Relaxed structures from a DFT study of the gas-phase reaction NH3 + Si(OCH3)(OSiH3)3 → CH3OH + Si(NH2)(OSiH3)3; second reactant: a molecular model of a methoxy group, surface modeled: silica

They can include metastable forms and fragments. Learned potentials proposed many of the starting structures.

The products' complex (1 C, 15 H, 1 N, 4 O and 4 Si atoms, singlet), relaxed in ωB97X-D3(BJ):
25
pbc="F F F"
N 0.826 0.734 1.793
H 1.499 0.204 2.331
H 0.575 1.568 2.309
H 1.431 1.305 -0.052
C 2.176 1.726 -1.848
H 1.809 1.619 -2.88
H 3.116 1.153 -1.753
H 2.387 2.794 -1.663
O 1.168 1.23 -0.987
Si -0.502 -0.159 1.141
O -1.362 -0.903 2.305
Si -2.241 -2.29 2.35
H -3.053 -2.435 1.114
H -1.341 -3.465 2.482
H -3.138 -2.225 3.529
O 0.063 -1.324 0.167
Si 1.151 -1.689 -1.008
H 2.508 -1.199 -0.655
H 1.203 -3.174 -1.059
H 0.738 -1.192 -2.34
O -1.469 0.888 0.383
Si -1.78 1.553 -1.089
H -3.257 1.71 -1.17
H -1.34 0.671 -2.194
H -1.167 2.898 -1.202
